Relaxed structures from a DFT study of these cases:
- a C dangling bond (backed by three Si, a C adatom over a second-layer C) with added F near the interface of SiO2 on the polar faces of 4H-SiC
- a C dangling bond (backed by three Si, a C adatom over a second-layer C) near the interface of SiO2 on the polar faces of 4H-SiC

They can include metastable forms and reference structures, such as a clean host or a free molecule. Learned potentials proposed many of the starting structures, and made any amorphous part.

A periodic cell (C91FH8O63Si120, charge -1), relaxed in r2SCAN:
283
Lattice="11.0972 0 0 -0.4268 11.089 0 -0.8096 0.6209 25.9901" pbc="T T T"
C 4.062 4.634 0.484
C 4.934 1.639 0.621
C 3.169 7.624 0.611
C 10.851 0.109 0.749
C 7.962 1.036 0.722
C 1.887 2.381 0.744
C 7.039 3.883 0.746
C 0.969 5.299 0.706
C 6.158 6.861 0.678
C 8.275 9.024 0.687
C 2.317 10.561 0.737
C 10.015 3.048 0.767
C 9.177 6.061 0.788
C 0.18 8.288 0.779
C 5.304 9.815 0.762
Si 3.627 2.899 1.222
Si 2.752 5.85 1.158
Si 6.598 2.173 1.332
Si 5.746 5.122 1.269
Si 7.852 7.317 1.339
Si 4.878 8.085 1.32
Si 1.892 8.818 1.329
Si 7.032 10.318 1.262
Si 4.036 11.048 1.339
Si 1.461 0.66 1.368
Si 0.606 3.578 1.372
Si 8.737 4.314 1.376
Si -0.235 6.581 1.408
Si 9.982 9.496 1.368
Si 9.633 1.362 1.485
C 3.622 2.899 3.147
C 2.748 5.839 3.102
C 1.469 0.668 3.246
C 6.597 2.148 3.218
C 0.618 3.607 3.247
C 8.735 4.35 3.246
C 5.739 5.099 3.155
C -0.239 6.566 3.249
C 7.872 7.315 3.218
C 4.879 8.071 3.195
C 1.901 8.806 3.21
C 9.997 9.519 3.246
C 7.034 10.31 3.179
C 4.038 11.048 3.205
C 9.603 1.385 3.318
Si 6.17 0.428 3.849
Si 3.187 1.18 3.846
Si 5.313 3.385 3.83
Si 2.341 4.125 3.814
Si 7.438 5.589 3.843
Si 4.462 6.325 3.795
Si 1.475 7.065 3.823
Si 6.589 8.568 3.831
Si 3.609 9.322 3.839
Si 0.211 1.895 3.914
Si 8.299 2.63 3.882
Si 10.443 4.843 3.88
Si 9.578 7.8 3.878
Si 0.618 10.025 3.875
Si 8.725 10.748 3.893
C 6.177 0.422 5.745
C 5.319 3.368 5.734
C 2.34 4.115 5.722
C 7.454 5.589 5.737
C 4.506 6.289 5.658
C 1.422 7.051 5.68
C 6.599 8.567 5.726
C 3.622 9.371 5.696
C 3.183 1.182 5.751
C 0.199 1.899 5.788
C 8.298 2.63 5.764
C 10.437 4.841 5.761
C 9.575 7.807 5.762
C 0.61 10.039 5.765
C 8.722 10.757 5.773
Si 5.74 5.099 6.347
Si 1.481 0.67 6.4
Si 9.58 1.394 6.384
Si 6.589 2.134 6.374
Si 3.612 2.896 6.382
Si 0.641 3.63 6.378
Si 8.731 4.357 6.37
Si 2.762 5.844 6.377
Si -0.229 6.574 6.36
Si 7.861 7.327 6.361
Si 4.884 8.066 6.37
Si 1.905 8.799 6.387
Si 10.009 9.531 6.396
Si 7.014 10.276 6.392
Si 4.039 11.037 6.377
F 3.192 7.56 7.044
C 5.727 5.114 8.248
C 7.878 7.329 8.243
C 1.475 0.686 8.296
C 9.577 1.395 8.261
C 6.583 2.129 8.263
C 3.619 2.873 8.289
C 0.633 3.624 8.262
C 8.732 4.358 8.253
C -0.205 6.584 8.251
C 4.974 8.09 8.338
C 1.847 8.857 8.346
C 9.997 9.541 8.287
C 7.021 10.294 8.29
C 4.035 11.015 8.291
C 2.741 5.759 8.351
Si 6.99 3.863 8.841
Si 9.174 6.116 8.832
Si 7.878 0.923 8.917
Si 4.883 1.643 8.938
Si 1.908 2.408 8.925
Si 10.037 3.106 8.854
Si 4.034 4.589 8.939
Si 1.048 5.332 8.933
Si 6.186 6.834 8.912
Si 3.192 7.567 8.932
Si 0.183 8.314 8.923
Si 8.291 9.05 8.906
Si 5.327 9.793 8.944
Si 2.319 10.54 8.936
Si -0.664 11.269 8.911
C 10.05 3.096 10.723
C 6.987 3.849 10.7
C 9.162 6.12 10.689
C 7.88 0.925 10.837
C 1.908 2.414 10.843
C 1.042 5.343 10.849
C 6.173 6.823 10.816
C 0.184 8.295 10.82
C 8.292 9.047 10.812
C 2.329 10.536 10.831
C -0.667 11.275 10.812
C 4.882 1.652 10.879
C 4.046 4.605 10.853
C 3.193 7.57 10.856
C 5.311 9.795 10.854
Si 8.733 4.357 11.117
Si 1.473 0.68 11.427
Si 5.775 5.091 11.413
Si -0.261 6.563 11.421
Si 7.884 7.3 11.408
Si 1.896 8.802 11.435
Si 10.01 9.544 11.415
Si 9.588 1.427 11.461
Si 6.606 2.165 11.459
Si 3.603 2.902 11.513
Si 0.602 3.624 11.472
Si 2.765 5.846 11.47
Si 4.902 8.062 11.478
Si 7.02 10.283 11.458
Si 4.022 11.004 11.498
C 8.739 4.342 12.845
C 1.474 0.681 13.291
C 5.817 5.08 13.3
C -0.287 6.536 13.33
C 7.903 7.275 13.313
C 1.875 8.8 13.319
C 10.013 9.564 13.291
C 9.583 1.456 13.45
C 6.619 2.177 13.402
C 0.564 3.627 13.434
C 2.783 5.858 13.386
C 4.92 8.057 13.434
C 7.022 10.283 13.352
C 4.019 10.984 13.426
C 3.583 2.92 13.485
Si 7.637 5.441 13.822
Si 8.355 2.881 13.899
Si 10.195 4.795 13.874
Si 4.553 6.3 13.945
Si 1.421 7.075 13.919
Si 9.596 7.819 13.876
Si 0.616 10.048 13.908
Si 6.168 0.429 13.982
Si 3.162 1.149 13.984
Si 0.223 1.877 14.013
Si 5.347 3.412 13.984
Si 6.661 8.53 13.987
Si 8.729 10.783 13.952
Si 2.248 4.195 14.06
Si 3.555 9.218 14.05
C 8.719 4.406 15.171
H 1.264 7.147 15.367
O 9.539 7.958 15.512
O 6.056 0.432 15.603
O 2.957 1.032 15.62
O 5.504 3.618 15.623
O 4.784 6.162 15.583
O 6.987 8.573 15.626
O 0.668 10.216 15.56
O 8.733 10.533 15.591
O 0.425 1.664 15.682
O 1.997 4.474 15.685
O 3.325 8.948 15.675
Si 1.53 0.55 16.241
Si 8.485 9.021 16.154
H 8.699 4.445 16.257
Si 5.181 4.91 16.543
H 10.397 1.747 17.096
Si 2.398 5.131 17.116
O 2.439 6.748 17.127
Si 3.077 8.244 17.128
Si 6.216 0.754 17.16
O 7.442 1.792 17.326
O 3.878 4.569 17.443
O 6.272 5.276 17.677
O 8.748 8.975 17.726
O 4.881 1.467 17.761
O 4.541 8.175 17.801
O 1.224 11.508 17.846
O 6.069 10.416 17.895
O 10.012 1.539 17.961
O 2.094 9.105 18.089
O 1.492 4.577 18.341
Si 8.602 2.16 18.389
O 8.718 3.781 18.529
O 8.942 6.491 18.711
Si 5.569 9.069 18.652
Si 8.383 7.997 18.955
Si 1.475 10.327 18.953
O 6.772 8.072 19.067
Si 4.551 2.217 19.162
O 2.987 2.598 19.298
Si 5.878 5.04 19.272
O 5.481 3.486 19.445
Si 8.698 5.085 19.493
Si 1.877 3.702 19.664
H 4.831 5.939 19.746
O 0.056 10.015 19.652
O 8.153 1.456 19.778
O 4.832 9.546 19.995
O 0.522 2.997 20.207
O 7.225 5.234 20.152
O 2.492 10.672 20.19
O 4.964 1.158 20.302
O 9.039 8.593 20.293
O 9.802 4.879 20.648
Si 4.048 10.763 20.687
Si 10.087 9.699 20.824
O 2.431 4.656 20.882
Si 8.663 1.174 21.279
Si -0.521 3.61 21.301
O 9.254 10.999 21.31
O 9.511 2.487 21.726
O 1.042 6.707 21.741
O -0.232 9.036 22.079
O 7.344 0.933 22.204
Si 1.648 5.261 22.175
O 4.516 10.666 22.234
O 0.408 4.228 22.499
Si 0.188 7.641 22.755
Si 5.62 11.53 23.07
O 9.957 6.798 23.186
O 2.53 5.536 23.5
O 5.222 1.589 23.815
O 1.139 7.914 24.039
O 8.836 4.45 24.075
O 4.083 3.705 24.187
O 3.932 8.179 24.249
O 2.623 1.577 24.341
O 9.771 2.03 24.302
O 5.081 5.99 24.29
O 6.67 8.257 24.255
O 2.381 10.111 24.313
O 8.706 10.378 24.317
O 6.162 10.663 24.305
O -0.002 11.236 24.313
Si 9.581 5.872 24.454
Si 3.677 5.182 24.597
Si 4.069 2.214 24.734
Si 5.32 7.514 24.806
Si 2.44 8.559 24.758
Si 7.315 9.673 24.829
Si 1.498 11.317 24.889
Si 9.634 11.624 24.879
Si 8.802 3.118 25.034
O 7.453 2.133 25.31
O -0.102 5.666 25.264
O 8.521 6.747 25.324
H 0.995 3.013 25.639
H 6.271 4.483 25.642
H -0.652 8.871 25.674
H 4.466 10.446 25.66

A periodic cell (C91FH8O63Si120, charge +1), relaxed in r2SCAN:
283
Lattice="11.0972 0 0 -0.4268 11.089 0 -0.8096 0.6209 25.9901" pbc="T T T"
C 4.062 4.632 0.467
C 4.931 1.647 0.599
C 3.17 7.623 0.591
C 10.85 0.107 0.736
C 7.963 1.041 0.695
C 1.886 2.381 0.735
C 7.042 3.882 0.731
C 0.967 5.295 0.685
C 6.158 6.862 0.664
C 0.166 8.282 0.75
C 8.276 9.024 0.666
C 5.301 9.815 0.749
C 2.313 10.562 0.711
C 10.015 3.046 0.758
C 9.184 6.057 0.772
Si 2.745 5.846 1.112
Si 3.625 2.9 1.2
Si 5.747 5.118 1.234
Si 7.037 10.329 1.21
Si 1.458 0.659 1.347
Si 6.596 2.174 1.307
Si 7.863 7.312 1.297
Si 4.876 8.082 1.287
Si 1.875 8.815 1.27
Si 9.979 9.496 1.344
Si 4.031 11.059 1.294
Si 0.605 3.576 1.356
Si 8.741 4.311 1.356
Si -0.228 6.58 1.395
Si 9.634 1.361 1.466
C 3.619 2.903 3.139
C 5.742 5.092 3.134
C 2.732 5.832 3.066
C 7.043 10.329 3.132
C 1.468 0.666 3.237
C 6.596 2.149 3.205
C 0.617 3.605 3.242
C 8.737 4.352 3.236
C 7.893 7.304 3.177
C 4.877 8.072 3.209
C 1.871 8.801 3.153
C 9.994 9.519 3.235
C 4.035 11.067 3.166
C 9.603 1.387 3.308
C -0.221 6.567 3.258
Si 4.431 6.273 3.712
Si 6.658 8.59 3.726
Si 3.543 9.365 3.722
Si 6.17 0.429 3.818
Si 3.182 1.187 3.829
Si 5.312 3.379 3.814
Si 2.335 4.122 3.798
Si 7.441 5.588 3.816
Si 1.494 7.071 3.808
Si 0.21 1.893 3.902
Si 8.3 2.63 3.868
Si 10.445 4.84 3.87
Si 9.588 7.799 3.862
Si 0.609 10.026 3.852
Si 8.728 10.754 3.875
C 4.444 6.296 5.607
C 6.634 8.574 5.616
C 3.551 9.355 5.572
C 6.168 0.414 5.725
C 3.189 1.173 5.747
C 5.316 3.383 5.728
C 2.345 4.131 5.725
C 7.442 5.594 5.719
C 1.495 7.074 5.718
Si 4.876 8.072 5.686
C 0.203 1.892 5.784
C 8.297 2.629 5.755
C 10.444 4.847 5.755
C 9.58 7.802 5.755
C 0.62 10.023 5.762
C 8.715 10.75 5.769
Si 5.736 5.115 6.337
Si 7.858 7.319 6.339
Si 1.485 0.663 6.397
Si 9.579 1.393 6.38
Si 6.587 2.136 6.366
Si 3.615 2.895 6.379
Si 0.64 3.626 6.375
Si 8.729 4.358 6.362
Si 2.763 5.856 6.364
Si -0.216 6.576 6.361
Si 1.916 8.792 6.357
Si 10.006 9.527 6.392
Si 7.001 10.275 6.379
Si 4.041 11.016 6.357
F 4.663 8.285 7.338
C 8.73 4.359 8.245
C 5.723 5.123 8.24
C -0.207 6.584 8.245
C 7.851 7.337 8.234
C 1.487 0.663 8.294
C 9.579 1.389 8.257
C 6.581 2.122 8.257
C 3.617 2.885 8.286
C 0.648 3.627 8.258
C 2.777 5.858 8.289
C 1.941 8.786 8.283
C 10.013 9.533 8.283
C 7 10.263 8.295
C 4.047 10.988 8.291
Si 6.993 3.853 8.843
Si 9.168 6.115 8.832
C 4.899 8.053 8.803
Si 7.879 0.917 8.924
Si 4.881 1.647 8.945
Si 1.912 2.398 8.934
Si 10.04 3.107 8.858
Si 4.035 4.608 8.939
Si 1.055 5.343 8.92
Si 0.204 8.304 8.909
Si 8.298 9.046 8.925
Si 2.338 10.517 8.938
Si -0.66 11.265 8.918
Si 6.229 6.77 8.998
Si 3.114 7.535 9.092
Si 5.338 9.861 9.098
C 10.048 3.099 10.721
C 6.979 3.852 10.699
C 9.16 6.126 10.686
C 7.879 0.924 10.842
C 1.907 2.41 10.843
C 1.052 5.344 10.836
C 0.193 8.301 10.807
C 8.29 9.048 10.826
C 2.331 10.521 10.834
C -0.667 11.277 10.812
C 4.876 1.653 10.883
C 4.036 4.617 10.852
C 6.177 6.821 10.874
C 3.159 7.56 10.952
C 5.318 9.82 10.956
Si 8.729 4.359 11.124
Si 1.471 0.678 11.437
Si 5.769 5.08 11.447
Si -0.257 6.565 11.422
Si 7.896 7.304 11.447
Si 10.013 9.549 11.426
Si 9.589 1.431 11.474
Si 6.603 2.165 11.475
Si 3.597 2.903 11.527
Si 0.601 3.622 11.477
Si 2.751 5.827 11.529
Si 1.875 8.811 11.492
Si 7.039 10.295 11.514
Si 4.898 8.067 11.562
Si 4.009 11.02 11.55
C 8.733 4.345 12.849
C 1.473 0.683 13.295
C 5.812 5.076 13.32
C -0.287 6.539 13.325
C 7.907 7.276 13.337
C 10.015 9.565 13.296
C 6.617 2.178 13.409
C 0.563 3.63 13.43
C 2.778 5.852 13.422
C 1.866 8.806 13.356
C 7.031 10.288 13.389
C 9.584 1.458 13.453
C 3.579 2.922 13.491
C 4.92 8.057 13.482
C 4.01 10.991 13.457
Si 7.637 5.438 13.842
Si 8.355 2.882 13.909
Si 10.193 4.795 13.878
Si 1.413 7.073 13.949
Si 9.602 7.823 13.895
Si 0.61 10.057 13.936
Si 6.167 0.434 14.011
Si 3.155 1.156 14.009
Si 0.223 1.881 14.023
Si 5.343 3.408 14.007
Si 4.552 6.294 13.986
Si 6.671 8.533 14.029
Si 8.737 10.787 13.979
Si 2.24 4.189 14.09
Si 3.547 9.225 14.095
C 8.722 4.405 15.177
H 1.236 7.138 15.394
O 9.558 7.963 15.524
O 6.048 0.437 15.621
O 2.945 1.049 15.637
O 5.503 3.611 15.638
O 4.794 6.152 15.609
O 0.657 10.233 15.578
O 8.756 10.534 15.61
O 0.423 1.677 15.683
O 1.979 4.464 15.703
O 7.008 8.575 15.655
O 3.31 8.947 15.703
Si 8.508 9.025 16.185
Si 1.521 0.564 16.268
H 8.706 4.442 16.263
Si 5.179 4.896 16.575
H 10.4 1.779 17.118
Si 2.387 5.122 17.14
O 2.435 6.739 17.13
Si 6.219 0.752 17.184
Si 3.069 8.237 17.161
O 7.448 1.79 17.325
O 3.867 4.554 17.452
O 6.271 5.264 17.7
O 4.886 1.462 17.783
O 4.539 8.17 17.814
O 8.77 8.977 17.751
O 6.076 10.407 17.897
O 1.223 11.514 17.864
O 10.013 1.539 17.972
O 2.08 9.102 18.105
Si 8.602 2.163 18.396
O 1.48 4.566 18.356
O 8.72 3.785 18.525
O 8.947 6.49 18.716
Si 5.573 9.064 18.662
Si 8.389 7.993 18.974
Si 1.467 10.327 18.972
O 6.777 8.067 19.069
Si 4.552 2.213 19.186
O 2.986 2.589 19.307
Si 5.884 5.035 19.301
O 5.481 3.482 19.467
Si 8.704 5.083 19.497
Si 1.873 3.687 19.677
O 0.043 10.02 19.656
O 8.144 1.46 19.782
H 4.837 5.938 19.769
O 4.834 9.545 20.001
O 0.523 2.979 20.227
O 7.237 5.23 20.168
O 2.487 10.664 20.205
O 4.959 1.153 20.327
O 9.035 8.588 20.317
O 9.815 4.877 20.646
Si 4.043 10.754 20.695
Si 10.079 9.706 20.831
O 2.429 4.65 20.888
Si 8.659 1.178 21.28
Si -0.523 3.606 21.307
O 9.248 11.004 21.32
O 9.5 2.493 21.737
O 1.047 6.714 21.733
O -0.227 9.053 22.087
O 7.344 0.929 22.212
Si 1.639 5.264 22.168
O 4.511 10.649 22.245
O 0.4 4.236 22.508
Si 0.19 7.65 22.738
Si 5.618 11.521 23.061
O 9.959 6.805 23.175
O 2.521 5.546 23.498
O 5.224 1.579 23.818
O 1.134 7.915 24.038
O 8.826 4.458 24.068
O 4.093 3.71 24.167
O 3.939 8.185 24.234
O 6.682 8.248 24.244
O 2.615 1.59 24.327
O 9.78 2.037 24.3
O 5.085 5.99 24.285
O 2.39 10.118 24.299
O 8.708 10.379 24.301
O 6.157 10.66 24.31
O -0.004 11.233 24.296
Si 9.587 5.873 24.431
Si 3.677 5.183 24.569
Si 4.066 2.219 24.705
Si 2.443 8.562 24.726
Si 5.324 7.517 24.778
Si 7.32 9.671 24.802
Si 1.496 11.323 24.856
Si 9.634 11.626 24.855
Si 8.803 3.124 25.014
O 7.452 2.144 25.294
O -0.103 5.646 25.253
O 8.547 6.758 25.318
H 0.992 3.014 25.629
H 6.276 4.481 25.627
H -0.694 8.85 25.646
H 4.457 10.426 25.645

A periodic cell (C91FH8O63Si120, net moment 1 μB), relaxed in r2SCAN:
283
Lattice="11.0972 0 0 -0.4268 11.089 0 -0.8096 0.6209 25.9901" pbc="T T T"
C 4.06 4.635 0.482
C 4.931 1.64 0.62
C 3.168 7.626 0.608
C 10.849 0.11 0.746
C 7.961 1.039 0.718
C 1.885 2.383 0.741
C 7.036 3.884 0.745
C 0.966 5.3 0.7
C 6.157 6.862 0.676
C 8.274 9.026 0.685
C 2.316 10.562 0.734
C 10.012 3.049 0.766
C 9.176 6.062 0.783
C 0.179 8.29 0.777
C 5.302 9.817 0.759
Si 2.751 5.853 1.15
Si 3.625 2.901 1.215
Si 6.594 2.174 1.326
Si 5.742 5.125 1.263
Si 7.849 7.321 1.333
Si 4.876 8.087 1.313
Si 1.892 8.82 1.322
Si 7.03 10.32 1.254
Si 4.033 11.05 1.333
Si 1.459 0.662 1.362
Si 0.603 3.579 1.367
Si 8.735 4.314 1.37
Si -0.235 6.585 1.403
Si 9.98 9.499 1.362
Si 9.632 1.363 1.48
C 3.619 2.9 3.145
C 2.747 5.84 3.099
C 1.467 0.67 3.243
C 6.596 2.15 3.215
C 0.616 3.608 3.245
C 8.733 4.351 3.244
C 5.738 5.1 3.154
C -0.24 6.566 3.246
C 7.872 7.316 3.216
C 4.878 8.072 3.193
C 1.9 8.807 3.207
C 9.997 9.52 3.243
C 7.033 10.311 3.176
C 4.037 11.05 3.203
C 9.601 1.387 3.316
Si 6.168 0.43 3.845
Si 3.184 1.181 3.841
Si 5.309 3.387 3.826
Si 2.338 4.127 3.81
Si 7.436 5.591 3.839
Si 4.458 6.329 3.79
Si 1.475 7.069 3.818
Si 6.587 8.571 3.826
Si 3.607 9.325 3.834
Si 0.209 1.896 3.91
Si 8.296 2.631 3.878
Si 10.44 4.844 3.876
Si 9.576 7.803 3.874
Si 0.616 10.028 3.869
Si 8.723 10.75 3.888
C 6.177 0.422 5.743
C 3.182 1.181 5.749
C 5.318 3.369 5.732
C 2.339 4.115 5.721
C 7.452 5.59 5.735
C 4.504 6.291 5.656
C 1.422 7.054 5.677
C 6.599 8.569 5.723
C 3.62 9.371 5.694
C 0.199 1.898 5.786
C 8.298 2.629 5.762
C 10.436 4.841 5.758
C 9.576 7.807 5.76
C 0.611 10.039 5.761
C 8.723 10.756 5.771
Si 1.483 0.668 6.399
Si 9.582 1.393 6.384
Si 6.592 2.132 6.376
Si 3.614 2.893 6.383
Si 0.641 3.626 6.378
Si 8.732 4.354 6.371
Si 5.742 5.097 6.35
Si 2.763 5.839 6.38
Si -0.228 6.57 6.36
Si 7.864 7.325 6.361
Si 4.888 8.065 6.372
Si 1.905 8.798 6.385
Si 10.011 9.53 6.395
Si 7.017 10.275 6.393
Si 4.043 11.036 6.378
F 3.193 7.557 7.045
C 5.725 5.114 8.247
C -0.206 6.583 8.25
C 7.876 7.33 8.242
C 1.474 0.686 8.294
C 9.576 1.395 8.26
C 6.583 2.129 8.262
C 3.618 2.874 8.288
C 0.632 3.624 8.261
C 8.731 4.358 8.252
C 2.739 5.758 8.349
C 4.974 8.092 8.336
C 1.846 8.859 8.339
C 9.998 9.542 8.285
C 7.021 10.296 8.289
C 4.036 11.017 8.29
Si 6.992 3.86 8.846
Si 9.175 6.114 8.836
Si 7.88 0.922 8.922
Si 4.886 1.642 8.945
Si 1.91 2.406 8.931
Si 10.038 3.103 8.859
Si 4.036 4.587 8.945
Si 1.048 5.328 8.939
Si 6.188 6.831 8.917
Si 3.196 7.563 8.938
Si 0.184 8.31 8.927
Si 8.293 9.048 8.911
Si 2.324 10.539 8.94
Si -0.663 11.268 8.915
Si 5.33 9.793 8.95
C 10.05 3.096 10.724
C 6.986 3.85 10.701
C 9.162 6.121 10.689
C 7.879 0.926 10.837
C 1.907 2.415 10.843
C 1.042 5.343 10.85
C 6.172 6.824 10.815
C 0.184 8.294 10.819
C 8.292 9.048 10.812
C 2.33 10.536 10.83
C -0.667 11.276 10.812
C 4.881 1.653 10.88
C 4.046 4.606 10.853
C 3.193 7.57 10.855
C 5.311 9.796 10.855
Si 8.73 4.358 11.122
Si 1.471 0.682 11.432
Si 5.774 5.093 11.42
Si -0.264 6.564 11.428
Si 7.882 7.302 11.415
Si 1.894 8.804 11.441
Si 10.009 9.547 11.42
Si 9.586 1.429 11.47
Si 6.605 2.167 11.468
Si 3.601 2.903 11.522
Si 0.6 3.625 11.48
Si 2.763 5.847 11.478
Si 4.901 8.064 11.487
Si 7.019 10.285 11.465
Si 4.021 11.006 11.506
C 8.739 4.342 12.848
C 1.474 0.682 13.29
C 5.817 5.081 13.3
C -0.288 6.537 13.331
C 7.903 7.275 13.313
C 1.875 8.801 13.319
C 10.014 9.564 13.291
C 6.619 2.179 13.404
C 0.563 3.627 13.434
C 2.782 5.859 13.387
C 4.921 8.058 13.434
C 7.022 10.284 13.353
C 4.018 10.985 13.426
C 9.583 1.456 13.451
C 3.582 2.921 13.486
Si 7.637 5.441 13.827
Si 8.354 2.882 13.906
Si 10.194 4.796 13.88
Si 1.42 7.076 13.925
Si 9.596 7.821 13.881
Si 0.616 10.05 13.913
Si 6.167 0.43 13.988
Si 3.162 1.15 13.989
Si 0.223 1.878 14.019
Si 5.346 3.414 13.99
Si 4.553 6.301 13.951
Si 6.661 8.531 13.993
Si 8.728 10.784 13.958
Si 2.246 4.197 14.068
Si 3.555 9.219 14.057
C 8.718 4.408 15.175
H 1.259 7.151 15.371
O 9.539 7.959 15.513
O 6.053 0.434 15.604
O 2.956 1.032 15.621
O 5.507 3.622 15.623
O 4.788 6.163 15.582
O 6.988 8.574 15.627
O 0.667 10.218 15.56
O 8.733 10.533 15.592
O 0.427 1.665 15.681
O 1.991 4.478 15.685
O 3.322 8.946 15.675
Si 1.529 0.551 16.248
Si 8.486 9.022 16.162
H 8.697 4.448 16.26
Si 5.182 4.912 16.549
H 10.401 1.758 17.109
Si 2.395 5.132 17.122
O 2.439 6.748 17.121
Si 3.077 8.245 17.133
Si 6.219 0.751 17.164
O 7.446 1.79 17.32
O 3.876 4.568 17.438
O 6.273 5.281 17.678
O 8.751 8.975 17.73
O 4.883 1.46 17.765
O 4.542 8.176 17.8
O 1.224 11.51 17.849
O 6.078 10.41 17.887
O 10.012 1.534 17.966
O 2.09 9.108 18.086
O 1.49 4.577 18.343
Si 8.601 2.16 18.389
O 8.72 3.782 18.52
O 8.946 6.49 18.706
Si 5.574 9.068 18.651
Si 8.386 7.994 18.957
Si 1.474 10.327 18.957
O 6.774 8.068 19.064
Si 4.554 2.216 19.164
O 2.99 2.599 19.294
Si 5.883 5.04 19.275
O 5.487 3.484 19.437
Si 8.703 5.083 19.489
Si 1.878 3.699 19.666
H 4.834 5.936 19.749
O 0.053 10.017 19.652
O 8.147 1.46 19.778
O 4.838 9.551 19.992
O 0.525 2.99 20.21
O 7.232 5.233 20.151
O 2.494 10.67 20.191
O 4.963 1.161 20.309
O 9.04 8.59 20.296
O 9.808 4.876 20.642
Si 4.049 10.762 20.686
Si 10.084 9.701 20.824
O 2.43 4.655 20.883
Si 8.661 1.175 21.278
Si -0.52 3.608 21.299
O 9.249 10.999 21.31
O 9.509 2.487 21.728
O 1.044 6.71 21.741
O -0.232 9.042 22.081
O 7.345 0.934 22.209
Si 1.644 5.261 22.172
O 4.515 10.662 22.235
O 0.404 4.23 22.5
Si 0.188 7.646 22.75
Si 5.619 11.527 23.066
O 9.956 6.801 23.184
O 2.525 5.534 23.502
O 5.221 1.583 23.82
O 1.135 7.917 24.041
O 8.83 4.454 24.077
O 4.091 3.706 24.191
O 3.933 8.181 24.249
O 2.618 1.584 24.343
O 9.77 2.032 24.303
O 5.081 5.991 24.291
O 6.675 8.253 24.256
O 2.385 10.116 24.314
O 8.707 10.376 24.317
O 6.159 10.661 24.306
O -0.003 11.236 24.313
Si 9.581 5.874 24.447
Si 3.676 5.183 24.589
Si 4.068 2.214 24.728
Si 5.32 7.516 24.799
Si 2.439 8.561 24.75
Si 7.314 9.673 24.823
Si 1.497 11.32 24.883
Si 9.633 11.625 24.872
Si 8.8 3.12 25.029
O 7.451 2.133 25.31
O -0.104 5.666 25.264
O 8.528 6.752 25.326
H 0.993 3.016 25.636
H 6.267 4.485 25.64
H -0.652 8.871 25.672
H 4.465 10.447 25.657
